Relaxed structures from a DFT study of C at the coincidence interface of Cu(111) with N-terminated wurtzite AlN(000-1)

They can include metastable forms and reference structures, such as a clean host or a free molecule. Learned potentials proposed many of the starting structures, and made any amorphous part.

A periodic cell (Al36CCu88N36), relaxed in r2SCAN with the first 31 atoms held:
161
Lattice="8.849 2.1896 0 -6.3207 6.5687 0 0 0 24.7168" pbc="T T T"
N 1.268 1.197 20.802
N 4.221 1.946 20.802
N 7.165 2.668 20.793
N -0.849 3.388 20.788
N 2.096 4.128 20.802
N 5.052 4.867 20.788
N -2.939 5.585 20.788
N -0.002 6.317 20.793
N 2.95 7.044 20.793
Al 0.83 2.898 21.421
Al 3.788 3.657 21.421
Al -4.21 4.382 21.43
Al 6.73 4.368 21.43
Al -1.256 5.09 21.43
Al 1.677 5.837 21.444
Al -3.354 7.285 21.421
Al -0.411 8.023 21.444
Al 2.526 8.738 21.444
Cu -1.247 3.169 23.728
Cu 5.062 5.321 23.728
Cu -2.551 5.35 23.728
Cu -0.003 0.985 23.821
Cu 6.315 3.136 23.768
Cu 0.018 5.347 23.768
Cu 2.548 5.335 23.821
Cu -5.069 5.356 23.768
Cu -1.281 7.52 23.821
Cu 1.264 7.533 23.75
Cu 2.514 0.971 23.884
Cu 3.793 3.137 23.884
Cu 1.278 3.162 23.884
Cu -3.814 4.627 1.115
Cu -1.281 4.64 1.117
Cu 6.312 4.628 1.122
Cu -0.026 2.448 1.172
Cu 2.51 2.442 1.213
Cu 5.055 2.433 1.183
Cu 7.566 2.439 1.163
Cu 1.248 4.65 1.184
Cu 3.784 4.633 1.171
Cu -5.089 6.816 1.183
Cu -2.544 6.813 1.172
Cu -0.008 6.826 1.16
Cu 2.507 6.828 1.16
Cu -1.304 1.732 3.22
Cu 1.222 1.727 3.238
Cu 3.766 1.726 3.231
Cu 6.29 1.729 3.23
Cu -2.558 3.918 3.185
Cu -0.04 3.922 3.216
Cu 2.491 3.924 3.233
Cu 5.028 3.922 3.217
Cu -3.822 6.103 3.206
Cu -1.291 6.105 3.207
Cu 1.233 6.12 3.225
Cu 3.767 6.113 3.204
Cu 2.487 8.301 3.226
Cu -0.059 1.027 5.298
Cu 2.479 1.014 5.278
Cu -1.313 3.21 5.287
Cu 1.208 3.208 5.295
Cu 3.741 3.205 5.277
Cu 6.274 3.211 5.292
Cu -5.108 5.403 5.258
Cu -2.575 5.395 5.259
Cu -0.041 5.406 5.272
Cu 2.486 5.408 5.267
Cu 5.021 5.394 5.271
Cu -1.313 7.583 5.283
Cu 1.212 7.604 5.296
Cu 1.192 0.305 7.328
Cu 2.456 2.483 7.343
Cu 4.992 2.491 7.327
Cu -3.879 4.682 7.291
Cu -1.311 4.709 7.309
Cu 1.212 4.694 7.323
Cu 3.721 4.677 7.31
Cu -2.594 6.866 7.334
Cu -0.066 6.889 7.345
Cu 2.456 6.884 7.327
Cu -0.081 2.488 7.387
Cu 7.528 2.528 7.394
Cu 6.284 4.669 7.374
Cu 4.957 3.962 9.346
Cu -2.602 4.057 9.267
Cu 1.17 1.747 9.425
Cu 3.742 1.785 9.402
Cu 6.286 1.846 9.398
Cu 2.413 3.944 9.407
Cu -0.069 3.997 9.354
Cu 3.679 6.119 9.376
Cu -3.875 6.155 9.368
Cu 1.146 6.171 9.39
Cu 2.461 8.331 9.413
Cu -1.344 6.186 9.464
Cu -1.46 1.953 10.081
Cu 5.178 5.46 11.28
Cu 2.672 0.929 11.404
Cu 1.025 3.144 11.41
Cu 3.72 3.339 11.402
Cu -1.354 4.454 11.386
Cu -4.94 5.286 11.412
Cu 2.288 5.418 11.403
Cu 1.213 7.599 11.426
Cu -1.179 7.724 11.401
Cu 0.114 0.814 11.486
C -1.991 2.393 11.885
N -2.067 2.152 13.208
N 4.648 6.525 13.187
N -0.391 7.958 13.215
N 0.88 2.874 13.345
N 3.841 3.594 13.335
N -1.251 5.021 13.269
N 1.73 5.793 13.271
N -3.352 7.256 13.319
N 2.549 8.732 13.298
Al -2.924 5.546 13.806
Al 0.019 6.243 13.797
Al 1.304 1.181 13.907
Al 4.246 1.887 13.871
Al 7.178 2.568 13.858
Al -0.751 3.406 13.925
Al 2.147 4.09 13.877
Al 5.014 4.858 13.887
Al 2.971 7.011 13.865
N 7.165 2.651 15.744
N -2.936 5.555 15.745
N 0.018 6.285 15.736
N 1.28 1.182 15.803
N 4.239 1.907 15.78
N -0.83 3.358 15.792
N 2.129 4.104 15.789
N 5.084 4.842 15.763
N 2.969 7.026 15.766
Al 0.87 2.886 16.395
Al 3.813 3.612 16.378
Al 6.754 4.343 16.398
Al -4.195 4.36 16.38
Al -1.253 5.082 16.363
Al 1.699 5.808 16.369
Al -3.349 7.256 16.373
Al -0.405 7.98 16.372
Al 2.539 8.729 16.376
N 0.852 2.896 18.293
N 3.804 3.629 18.281
N 6.746 4.353 18.283
N -1.253 5.085 18.268
N 1.694 5.819 18.275
N 4.644 6.55 18.276
N -3.358 7.274 18.282
N -0.408 8.002 18.273
N 2.53 8.737 18.276
Al 1.274 1.19 18.892
Al 4.227 1.925 18.891
Al 7.169 2.651 18.896
Al -0.837 3.384 18.886
Al 2.115 4.119 18.892
Al 5.061 4.85 18.89
Al -2.935 5.574 18.886
Al 0.009 6.301 18.889
Al 2.956 7.036 18.888

A periodic cell (Al36CCu88N36), relaxed in r2SCAN with the first 31 atoms held:
161
Lattice="8.849 2.1896 0 -6.3207 6.5687 0 0 0 24.7168" pbc="T T T"
N 1.268 1.197 20.802
N 4.221 1.946 20.802
N 7.165 2.668 20.793
N -0.849 3.388 20.788
N 2.096 4.128 20.802
N 5.052 4.867 20.788
N -2.939 5.585 20.788
N -0.002 6.317 20.793
N 2.95 7.044 20.793
Al 0.83 2.898 21.421
Al 3.788 3.657 21.421
Al -4.21 4.382 21.43
Al 6.73 4.368 21.43
Al -1.256 5.09 21.43
Al 1.677 5.837 21.444
Al -3.354 7.285 21.421
Al -0.411 8.023 21.444
Al 2.526 8.738 21.444
Cu -1.247 3.169 23.728
Cu 5.062 5.321 23.728
Cu -2.551 5.35 23.728
Cu -0.003 0.985 23.821
Cu 6.315 3.136 23.768
Cu 0.018 5.347 23.768
Cu 2.548 5.335 23.821
Cu -5.069 5.356 23.768
Cu -1.281 7.52 23.821
Cu 1.264 7.533 23.75
Cu 2.514 0.971 23.884
Cu 3.793 3.137 23.884
Cu 1.278 3.162 23.884
Cu -3.786 4.606 1.11
Cu -1.252 4.619 1.114
Cu 6.341 4.606 1.115
Cu 0.003 2.424 1.167
Cu 2.541 2.419 1.207
Cu 5.083 2.412 1.181
Cu 7.596 2.412 1.157
Cu 1.277 4.627 1.177
Cu 3.814 4.615 1.167
Cu -5.06 6.79 1.179
Cu -2.516 6.79 1.166
Cu 0.021 6.803 1.159
Cu 2.535 6.804 1.16
Cu -1.25 1.686 3.205
Cu 1.279 1.684 3.222
Cu 3.82 1.682 3.227
Cu 6.345 1.687 3.223
Cu -2.504 3.88 3.175
Cu 0.014 3.877 3.203
Cu 2.554 3.882 3.219
Cu 5.085 3.884 3.21
Cu -3.766 6.061 3.204
Cu -1.237 6.064 3.204
Cu 1.29 6.069 3.218
Cu 3.826 6.077 3.201
Cu 2.546 8.254 3.223
Cu 0.026 0.958 5.272
Cu 2.554 0.957 5.27
Cu -1.236 3.147 5.26
Cu 1.301 3.148 5.261
Cu 3.832 3.14 5.272
Cu 6.354 3.146 5.283
Cu -5.018 5.338 5.269
Cu -2.498 5.334 5.265
Cu 0.034 5.333 5.262
Cu 2.58 5.337 5.252
Cu 5.103 5.338 5.269
Cu -1.23 7.519 5.281
Cu 1.295 7.522 5.277
Cu 0.059 2.417 7.303
Cu 2.573 2.412 7.335
Cu 5.114 2.401 7.342
Cu 7.639 2.406 7.339
Cu -3.757 4.588 7.346
Cu -1.241 4.623 7.312
Cu 1.337 4.623 7.291
Cu 3.852 4.578 7.312
Cu -5.02 6.787 7.328
Cu -2.509 6.801 7.321
Cu 0.043 6.791 7.332
Cu 2.578 6.778 7.302
Cu 6.383 4.6 7.352
Cu 0.093 3.963 9.255
Cu -1.126 1.639 9.401
Cu 1.373 1.613 9.422
Cu 3.856 1.71 9.429
Cu 6.423 1.715 9.429
Cu 2.554 3.854 9.414
Cu 5.11 3.851 9.397
Cu -3.75 6.016 9.404
Cu 3.807 5.986 9.371
Cu 1.293 6.079 9.394
Cu -1.234 6.166 9.38
Cu 2.603 8.161 9.38
Cu -2.518 3.877 9.451
C -1.018 3.203 10.59
Cu 0.22 0.593 11.422
Cu 2.748 0.785 11.426
Cu 0.8 3.068 11.401
Cu 3.845 3.292 11.422
Cu -4.097 4.595 11.411
Cu -1.389 4.897 11.443
Cu 2.422 5.312 11.422
Cu -1.1 7.681 11.434
Cu 6.48 4.366 11.458
Cu 1.298 7.423 11.521
N 1.699 5.85 13.213
N 2.926 0.724 13.344
N 8.808 2.189 13.263
N 0.819 2.915 13.33
N 3.774 3.633 13.32
N -1.283 5.092 13.341
N 4.627 6.572 13.314
N -0.435 7.982 13.259
N 6.691 4.356 13.358
Al 0.001 6.285 13.848
Al 1.24 1.214 13.886
Al 4.202 1.93 13.887
Al 7.122 2.657 13.857
Al -0.875 3.38 13.882
Al 2.087 4.129 13.866
Al 5.018 4.868 13.881
Al -2.962 5.592 13.887
Al 2.952 7.064 13.853
N 1.245 1.205 15.793
N 4.207 1.935 15.793
N 7.144 2.655 15.774
N -0.86 3.388 15.795
N 2.092 4.132 15.778
N 5.031 4.861 15.795
N -2.96 5.589 15.799
N 0.001 6.308 15.766
N 2.934 7.053 15.768
Al 0.828 2.912 16.379
Al 3.777 3.64 16.381
Al 6.719 4.362 16.369
Al -1.271 5.097 16.371
Al 1.68 5.833 16.38
Al 4.62 6.566 16.378
Al -3.385 7.29 16.383
Al -0.43 8.007 16.379
Al 2.508 8.749 16.38
N 0.836 2.909 18.291
N 3.781 3.639 18.292
N 6.73 4.365 18.282
N -1.266 5.098 18.283
N 1.682 5.831 18.286
N 4.626 6.565 18.286
N -3.377 7.292 18.294
N -0.428 8.013 18.287
N 2.518 8.749 18.287
Al 1.257 1.204 18.887
Al 4.21 1.938 18.887
Al 7.154 2.665 18.883
Al -0.854 3.392 18.874
Al 2.097 4.128 18.889
Al 5.047 4.861 18.875
Al -2.951 5.586 18.875
Al -0.004 6.313 18.885
Al 2.943 7.048 18.886

A slab (Al36CCu88N36, net moment 1.8 μB), relaxed in r2SCAN with the first 31 atoms held:
161
Lattice="8.849 2.1896 0 -6.3207 6.5687 0 0 0 35.87" pbc="T T F"
N 1.267 1.196 14.029
N 4.219 1.945 14.029
N 7.164 2.667 14.021
N -0.851 3.387 14.015
N 2.095 4.127 14.029
N 5.051 4.865 14.015
N -2.94 5.584 14.015
N -0.003 6.316 14.021
N 2.949 7.043 14.021
Al 0.829 2.896 14.648
Al 3.787 3.656 14.648
Al -3.355 7.284 14.648
Al -4.211 4.38 14.658
Al 6.729 4.367 14.658
Al -1.257 5.089 14.658
Al 1.676 5.836 14.672
Al -0.412 8.021 14.672
Al 2.525 8.737 14.672
Cu -0.004 0.984 17.049
Cu 6.314 3.134 16.995
Cu -1.249 3.168 16.955
Cu -2.552 5.348 16.955
Cu 0.017 5.346 16.995
Cu 2.546 5.334 17.049
Cu 5.061 5.319 16.955
Cu -5.071 5.355 16.995
Cu -1.282 7.519 17.049
Cu 1.263 7.531 16.978
Cu 2.513 0.97 17.111
Cu 3.792 3.136 17.111
Cu 1.276 3.161 17.111
C -1.706 6.881 6.329
N 0.876 2.903 6.508
N 6.714 4.348 6.509
N -4.228 4.399 6.548
N -1.38 5.563 6.457
N 1.683 5.86 6.547
N -3.05 7.275 6.539
N -0.7 7.857 6.539
N 3.768 3.734 6.72
N 2.529 8.743 6.667
Al -0.809 3.256 6.948
Al 1.336 1.249 6.957
Al 7.078 2.669 6.955
Al 2.032 4.182 6.987
Al 5.094 4.941 6.985
Al 2.968 6.967 7.045
Al -3.083 5.492 7.214
Al 0.161 6.294 7.214
Al 4.163 2.139 7.33
N 1.303 1.18 8.922
N 7.14 2.624 8.92
N -0.852 3.427 8.908
N 2.113 4.129 9.014
N 5.045 4.855 9.012
N 2.947 7.05 9.025
N 4.208 1.957 9.143
N -2.944 5.591 9.072
N -0.008 6.317 9.071
Al 0.844 2.905 9.498
Al 6.739 4.364 9.493
Al 2.527 8.747 9.539
Al 3.778 3.69 9.649
Al -1.26 5.081 9.621
Al 1.704 5.825 9.598
Al 4.619 6.547 9.595
Al -3.384 7.284 9.653
Al -0.409 8.018 9.651
N 8.845 2.19 11.481
N 0.837 2.899 11.467
N 6.746 4.362 11.46
N -1.26 5.088 11.523
N 1.686 5.829 11.522
N 4.634 6.561 11.518
N -3.377 7.289 11.546
N -0.417 8.02 11.542
N 3.787 3.65 11.551
Al 1.251 1.208 12.103
Al 4.214 1.944 12.116
Al 7.169 2.676 12.098
Al -0.843 3.377 12.082
Al 2.09 4.122 12.1
Al 5.068 4.862 12.089
Al -2.948 5.577 12.104
Al 0.004 6.309 12.11
Al 2.947 7.053 12.091
Cu -0.009 2.426 19.12
Cu 5.067 2.409 19.133
Cu 7.581 2.412 19.109
Cu -3.803 4.605 19.063
Cu -1.267 4.618 19.063
Cu 1.264 4.627 19.133
Cu 3.799 4.612 19.121
Cu 6.326 4.605 19.063
Cu -5.075 6.793 19.132
Cu -2.533 6.79 19.121
Cu 0.005 6.802 19.11
Cu 2.52 6.804 19.11
Cu 2.526 2.42 19.165
Cu -2.535 3.874 21.125
Cu -1.278 1.681 21.159
Cu 1.251 1.683 21.188
Cu 3.792 1.68 21.189
Cu 6.319 1.68 21.183
Cu -0.012 3.879 21.164
Cu 2.523 3.882 21.189
Cu 5.056 3.876 21.165
Cu -3.8 6.058 21.164
Cu -1.264 6.059 21.16
Cu 1.259 6.071 21.183
Cu 3.787 6.072 21.16
Cu 2.516 8.252 21.183
Cu -0.017 0.952 23.242
Cu 2.514 0.951 23.24
Cu -1.278 3.143 23.211
Cu 3.789 3.141 23.239
Cu 6.312 3.138 23.24
Cu 1.255 3.15 23.239
Cu -5.071 5.336 23.242
Cu -2.535 5.33 23.212
Cu -0.005 5.336 23.242
Cu 2.522 5.342 23.242
Cu 5.049 5.338 23.211
Cu -1.268 7.516 23.243
Cu 1.255 7.523 23.258
Cu -0.013 2.412 25.277
Cu 2.516 2.409 25.297
Cu 5.053 2.402 25.312
Cu 7.575 2.397 25.326
Cu -3.801 4.602 25.274
Cu -1.275 4.594 25.273
Cu 1.254 4.611 25.314
Cu 3.784 4.599 25.278
Cu 6.305 4.6 25.271
Cu -5.079 6.783 25.314
Cu -2.543 6.784 25.281
Cu -0.004 6.796 25.329
Cu 2.505 6.793 25.328
Cu -1.298 1.676 27.308
Cu 1.234 1.68 27.338
Cu 3.786 1.656 27.339
Cu -2.539 3.863 27.328
Cu -0.016 3.853 27.348
Cu 2.531 3.88 27.339
Cu 5.038 3.876 27.347
Cu -1.266 6.033 27.314
Cu 3.792 6.074 27.31
Cu -3.792 6.054 27.355
Cu 6.302 1.708 27.453
Cu 1.227 6.034 27.458
Cu 2.547 8.234 27.456
Cu 2.44 0.94 29.336
Cu -0.144 1.121 29.326
Cu 3.833 3.08 29.336
Cu 1.279 3.215 29.336
Cu -3.829 4.567 29.308
Cu -1.27 4.615 29.308
Cu 6.336 4.566 29.308
Cu 2.727 5.359 29.327
Cu -1.355 7.318 29.327
Cu 1.25 7.52 29.38

A slab (Al36Cu88N36, net moment 5.9 μB), relaxed in r2SCAN with the first 31 atoms held:
160
Lattice="8.849 2.1896 0 -6.3207 6.5687 0 0 0 35.87" pbc="T T F"
N 1.267 1.196 14.029
N 4.219 1.945 14.029
N 7.164 2.667 14.021
N -0.851 3.387 14.015
N 2.095 4.127 14.029
N 5.051 4.865 14.015
N -2.94 5.584 14.015
N -0.003 6.316 14.021
N 2.949 7.043 14.021
Al 0.829 2.896 14.648
Al 3.787 3.656 14.648
Al -3.355 7.284 14.648
Al -4.211 4.38 14.658
Al 6.729 4.367 14.658
Al -1.257 5.089 14.658
Al 1.676 5.836 14.672
Al -0.412 8.021 14.672
Al 2.525 8.737 14.672
Cu -0.004 0.984 17.049
Cu 6.314 3.134 16.995
Cu -1.249 3.168 16.955
Cu -2.552 5.348 16.955
Cu 0.017 5.346 16.995
Cu 2.546 5.334 17.049
Cu 5.061 5.319 16.955
Cu -5.071 5.355 16.995
Cu -1.282 7.519 17.049
Cu 1.263 7.531 16.978
Cu 2.513 0.97 17.111
Cu 3.792 3.136 17.111
Cu 1.276 3.161 17.111
N 6.74 4.369 6.502
N 1.684 5.828 6.501
N -3.372 7.289 6.502
N 0.842 2.909 6.73
N 3.791 3.639 6.73
N -1.266 5.098 6.729
N 4.634 6.559 6.73
N -0.423 8.018 6.728
N 2.527 8.748 6.729
Al 1.34 1.184 7.069
Al 4.155 1.881 7.069
Al 7.143 2.744 7.066
Al -0.902 3.34 7.067
Al 2.086 4.204 7.068
Al 5.132 4.834 7.067
Al -2.97 5.664 7.068
Al 0.076 6.293 7.066
Al 2.89 6.989 7.066
N 1.259 1.207 9.018
N 4.216 1.94 9.018
N 7.163 2.66 9.015
N -0.84 3.398 9.016
N 2.107 4.121 9.017
N 5.049 4.857 9.016
N -2.949 5.582 9.016
N -0.005 6.317 9.015
N 2.951 7.049 9.015
Al 0.842 2.908 9.596
Al 3.79 3.639 9.596
Al 6.74 4.368 9.58
Al -1.264 5.098 9.592
Al 1.685 5.829 9.583
Al 4.634 6.56 9.591
Al -3.372 7.289 9.586
Al -0.423 8.018 9.594
Al 2.527 8.748 9.595
N 0.842 2.907 11.519
N 3.789 3.64 11.519
N 6.738 4.367 11.505
N -1.262 5.097 11.512
N 1.685 5.829 11.508
N 4.634 6.562 11.512
N -3.37 7.29 11.513
N -0.423 8.017 11.515
N 2.526 8.749 11.515
Al 1.264 1.203 12.104
Al 4.215 1.938 12.104
Al 7.161 2.666 12.099
Al -0.847 3.392 12.094
Al 2.103 4.128 12.104
Al 5.054 4.86 12.094
Al -2.947 5.585 12.094
Al 0 6.314 12.099
Al 2.948 7.046 12.099
Cu -0.009 2.426 19.12
Cu 5.067 2.409 19.133
Cu 7.581 2.412 19.109
Cu -3.803 4.605 19.063
Cu -1.267 4.618 19.063
Cu 1.264 4.626 19.133
Cu 3.799 4.612 19.121
Cu 6.326 4.604 19.063
Cu -5.075 6.793 19.132
Cu -2.533 6.79 19.121
Cu 0.005 6.802 19.11
Cu 2.52 6.804 19.11
Cu 2.526 2.42 19.165
Cu -2.535 3.874 21.125
Cu -1.278 1.681 21.159
Cu 1.25 1.683 21.188
Cu 3.792 1.68 21.189
Cu 6.319 1.68 21.183
Cu -0.012 3.879 21.164
Cu 2.523 3.882 21.189
Cu 5.056 3.876 21.165
Cu -3.8 6.058 21.164
Cu -1.264 6.059 21.16
Cu 1.259 6.071 21.183
Cu 3.787 6.072 21.16
Cu 2.516 8.252 21.183
Cu -0.018 0.952 23.242
Cu 2.514 0.951 23.24
Cu -1.278 3.143 23.21
Cu 3.789 3.141 23.239
Cu 6.312 3.138 23.24
Cu 1.254 3.15 23.239
Cu -5.071 5.336 23.242
Cu -2.535 5.33 23.212
Cu -0.005 5.336 23.242
Cu 2.522 5.342 23.242
Cu 5.049 5.338 23.211
Cu -1.268 7.516 23.242
Cu 1.255 7.523 23.258
Cu -0.013 2.412 25.277
Cu 2.516 2.409 25.297
Cu 5.053 2.401 25.312
Cu 7.575 2.397 25.326
Cu -3.801 4.602 25.274
Cu -1.275 4.594 25.273
Cu 1.254 4.611 25.313
Cu 3.784 4.599 25.277
Cu 6.304 4.6 25.271
Cu -5.08 6.783 25.314
Cu -2.543 6.784 25.28
Cu -0.004 6.796 25.33
Cu 2.505 6.793 25.329
Cu -1.298 1.676 27.308
Cu 1.234 1.68 27.338
Cu 3.786 1.656 27.339
Cu -2.539 3.863 27.328
Cu -0.016 3.853 27.346
Cu 2.531 3.88 27.338
Cu 5.038 3.875 27.346
Cu -1.267 6.032 27.315
Cu 3.792 6.074 27.311
Cu -3.792 6.054 27.354
Cu 6.302 1.708 27.454
Cu 1.227 6.033 27.458
Cu 2.547 8.234 27.457
Cu 2.439 0.939 29.336
Cu -0.145 1.121 29.327
Cu 3.833 3.079 29.335
Cu 1.278 3.216 29.336
Cu -3.827 4.572 29.308
Cu -1.267 4.612 29.308
Cu 6.331 4.567 29.308
Cu 2.728 5.359 29.328
Cu -1.356 7.317 29.328
Cu 1.25 7.52 29.381

A slab (Al36CCu88N36, net moment 5.9 μB), relaxed in r2SCAN with the first 31 atoms held:
161
Lattice="8.849 2.1896 0 -6.3207 6.5687 0 0 0 35.87" pbc="T T F"
N 1.267 1.196 14.029
N 4.219 1.945 14.029
N 7.164 2.667 14.021
N -0.851 3.387 14.015
N 2.095 4.127 14.029
N 5.051 4.865 14.015
N -2.94 5.584 14.015
N -0.003 6.316 14.021
N 2.949 7.043 14.021
Al 0.829 2.896 14.648
Al 3.787 3.656 14.648
Al -3.355 7.284 14.648
Al -4.211 4.38 14.658
Al 6.729 4.367 14.658
Al -1.257 5.089 14.658
Al 1.676 5.836 14.672
Al -0.412 8.021 14.672
Al 2.525 8.737 14.672
Cu -0.004 0.984 17.049
Cu 6.314 3.134 16.995
Cu -1.249 3.168 16.955
Cu -2.552 5.348 16.955
Cu 0.017 5.346 16.995
Cu 2.546 5.334 17.049
Cu 5.061 5.319 16.955
Cu -5.071 5.355 16.995
Cu -1.282 7.519 17.049
Cu 1.263 7.531 16.978
Cu 2.513 0.97 17.111
Cu 3.792 3.136 17.111
Cu 1.276 3.161 17.111
N 0.842 2.909 6.502
N 4.634 6.559 6.502
N -0.423 8.018 6.501
N 3.791 3.639 6.729
N 6.741 4.369 6.729
N -1.265 5.098 6.728
N 1.684 5.828 6.728
N -3.372 7.289 6.729
N 2.527 8.748 6.728
Al 1.244 1.284 7.069
Al 4.29 1.914 7.068
Al 7.104 2.61 7.066
Al -0.767 3.373 7.067
Al 2.047 4.07 7.069
Al 5.036 4.934 7.067
Al -3.008 5.53 7.067
Al -0.02 6.393 7.066
Al 3.025 7.023 7.066
N 1.265 1.201 9.017
N 4.208 1.938 9.017
N 7.166 2.669 9.015
N -0.848 3.396 9.016
N 2.109 4.129 9.017
N 5.055 4.851 9.016
N -2.947 5.59 9.016
N 0 6.311 9.015
N 2.943 7.047 9.015
Al 0.842 2.908 9.585
Al 3.79 3.639 9.596
Al 6.74 4.368 9.592
Al -1.264 5.098 9.592
Al 1.684 5.829 9.594
Al 4.634 6.56 9.58
Al -3.372 7.289 9.596
Al -0.423 8.018 9.583
Al 2.527 8.748 9.594
N 0.842 2.907 11.512
N 3.789 3.64 11.519
N 6.738 4.367 11.511
N -1.262 5.097 11.511
N 1.685 5.829 11.515
N 4.634 6.562 11.505
N -3.37 7.29 11.519
N -0.423 8.017 11.508
N 2.526 8.749 11.515
Al 1.263 1.203 12.104
Al 4.216 1.938 12.104
Al 7.161 2.665 12.099
Al -0.847 3.392 12.094
Al 2.102 4.127 12.104
Al 5.054 4.86 12.094
Al -2.947 5.584 12.094
Al 0 6.315 12.099
Al 2.949 7.046 12.099
Cu -0.012 2.424 19.116
Cu 5.067 2.406 19.135
Cu 7.58 2.409 19.107
Cu -3.804 4.603 19.064
Cu -1.269 4.616 19.059
Cu 1.265 4.625 19.132
Cu 3.8 4.611 19.122
Cu 6.325 4.602 19.066
Cu -5.076 6.791 19.13
Cu -2.532 6.788 19.12
Cu 0.006 6.798 19.107
Cu 2.521 6.801 19.11
Cu 2.525 2.419 19.163
Cu -2.533 3.874 21.124
Cu -1.276 1.674 21.159
Cu 1.249 1.681 21.184
Cu 3.791 1.677 21.19
Cu 6.321 1.674 21.182
Cu -0.011 3.877 21.155
Cu 2.526 3.881 21.188
Cu 5.057 3.874 21.168
Cu -3.8 6.059 21.164
Cu -1.262 6.059 21.157
Cu 1.263 6.07 21.183
Cu 3.791 6.072 21.165
Cu 2.518 8.249 21.181
Cu -0.016 0.943 23.243
Cu 2.51 0.948 23.241
Cu -1.275 3.136 23.201
Cu 1.255 3.148 23.23
Cu 3.79 3.138 23.244
Cu 6.312 3.128 23.24
Cu -5.069 5.331 23.246
Cu -2.538 5.329 23.207
Cu -0.002 5.333 23.226
Cu 2.529 5.34 23.243
Cu 5.055 5.333 23.217
Cu -1.267 7.515 23.245
Cu 1.262 7.516 23.263
Cu -1.271 4.595 25.245
Cu -0.01 2.4 25.262
Cu 2.513 2.402 25.296
Cu 5.05 2.409 25.331
Cu 7.574 2.387 25.326
Cu -3.802 4.6 25.285
Cu 1.259 4.611 25.293
Cu 3.79 4.598 25.292
Cu 6.311 4.59 25.274
Cu -5.082 6.771 25.324
Cu -2.548 6.79 25.28
Cu -0.002 6.791 25.317
Cu 2.522 6.777 25.361
Cu -1.285 1.655 27.306
Cu 1.227 1.661 27.343
Cu -0.01 3.837 27.298
Cu -2.481 3.884 27.297
Cu 2.494 3.859 27.319
Cu -1.282 6.034 27.293
Cu 3.773 1.67 27.359
Cu 6.28 1.692 27.437
Cu 5.056 3.885 27.383
Cu -3.8 6.062 27.365
Cu 3.815 6.057 27.385
Cu 1.207 6.022 27.451
Cu 2.527 8.209 27.466
C 4.527 4.98 29.097
Cu 2.435 0.97 29.348
Cu -0.157 1.077 29.335
Cu 1.193 3.205 29.338
Cu -1.056 4.659 29.311
Cu -1.423 7.261 29.33
Cu 3.806 3.134 29.388
Cu -3.643 4.634 29.36
Cu 6.455 4.628 29.36
Cu 2.612 5.351 29.391
Cu 1.165 7.494 29.381
